Relaxed point defects in TiHf3N8Li8 (P3m1)

Each is one defect in a periodic cell, named by the atoms that it adds and removes. Nearby atoms may have rearranged, and its site needn't be the most stable one. Unless it was free, the lattice is the bulk crystal's, which may come from another functional.

One N vacancy (Hf18Li48N47Ti6, net moment 0.8 μB), relaxed in r2SCAN:
119
Lattice="0 0 10.8233 9.6115 5.5492 0 -9.6115 5.5492 0" pbc="T T T"
Hf -4.811 2.783 0.011
Hf 1.585 2.784 0.023
Ti -3.109 5.494 0.016
Hf -1.612 8.325 0.011
N -3.188 1.84 1.204
N 0.007 1.84 1.186
N -4.783 4.636 1.179
N 1.614 4.623 1.186
N -8.073 4.661 1.152
N -1.672 4.665 1.162
N 4.742 4.661 1.152
N -6.397 7.393 1.189
N -3.203 7.374 1.179
N 0.016 7.39 1.204
N 3.212 7.396 1.187
N -1.595 10.168 1.187
Li -4.774 6.456 1.94
Li -1.538 0.89 2.026
Li -3.21 3.724 2.046
Li 3.21 3.734 2.025
Li 1.664 6.436 2.026
Li -8.036 6.451 2.025
Li -1.626 6.467 2.046
Li 4.772 6.466 2.039
Li -0.01 9.282 2.039
Li -6.415 3.738 2.086
Li -0.03 3.717 2.094
Li 6.371 3.687 2.086
Li 0.019 1.812 3.345
Li 3.143 1.885 3.286
Li 1.644 4.627 3.345
Li 8.02 4.63 3.342
Li 0.018 7.394 3.295
Li 3.204 7.388 3.342
Li 6.421 7.385 3.295
Li -4.76 4.644 3.367
Li 4.753 4.648 3.365
Li -8.057 4.658 3.365
Li -1.673 4.665 3.379
Li -3.198 7.349 3.367
N -6.414 3.729 4.201
N -3.204 3.726 4.222
N -0.006 3.703 4.191
N 3.208 3.713 4.217
N 6.379 3.69 4.201
N -8.02 6.464 4.217
N -1.625 6.46 4.222
N 1.635 6.458 4.215
N 4.776 6.471 4.207
N 8.04 6.453 4.215
N -0.012 9.276 4.207
Hf -4.791 2.789 5.367
Hf -1.591 2.754 5.388
Hf 1.6 2.776 5.396
Hf 0.023 5.55 5.388
Ti 3.165 5.613 5.396
Hf 6.402 5.562 5.404
Ti 9.536 5.551 5.396
Hf -1.607 8.304 5.367
Hf 1.588 8.322 5.404
Hf 4.777 2.883 5.477
Hf -6.516 5.52 5.477
Ti -3.108 5.494 5.579
N -0.015 1.822 6.593
N 3.201 1.851 6.604
N -8.002 4.626 6.614
N -1.646 4.65 6.608
N 4.808 4.617 6.614
N -4.748 4.674 6.559
N 1.618 4.652 6.593
N 8.053 4.655 6.58
N -3.218 7.324 6.559
N 3.199 7.346 6.58
N -0.002 7.408 6.617
N 6.398 7.396 6.617
Li -4.802 6.472 7.434
Li 4.763 6.455 7.438
Li -0.005 9.295 7.438
Li -1.586 0.92 7.461
Li 1.519 0.907 7.469
Li -3.209 3.689 7.484
Li 0.013 3.692 7.498
Li 3.178 3.78 7.469
Li -1.595 6.484 7.484
Li 1.614 6.463 7.461
Li -3.146 9.239 7.512
Li 3.241 9.204 7.512
Li 3.173 1.867 8.711
Li 0.002 7.429 8.734
Li 6.383 7.382 8.734
Li -0.018 1.81 8.778
Li -1.624 4.637 8.777
Li 4.81 4.631 8.756
Li -4.751 4.675 8.776
Li 1.628 4.66 8.778
Li 8.058 4.663 8.779
Li -3.22 7.326 8.776
Li 3.195 7.338 8.779
Li 1.598 10.166 8.756
N -6.387 3.689 9.595
N 0.011 3.693 9.602
N -3.194 3.751 9.638
N 3.212 3.767 9.631
N -8.064 6.433 9.631
N -1.642 6.44 9.638
N 4.757 6.434 9.64
N -4.834 6.491 9.589
N 1.594 6.481 9.612
N 8 6.477 9.612
N -3.184 9.236 9.595
N 0.01 9.311 9.64
Hf -1.59 2.737 10.805
Ti 3.3 5.499 10.793
Hf 6.446 5.548 10.819
Hf -6.379 5.558 10.78
Hf 0.039 5.557 10.805
Hf -4.799 8.295 10.78
Hf 1.622 8.292 10.819
Ti 0.091 11.04 10.793
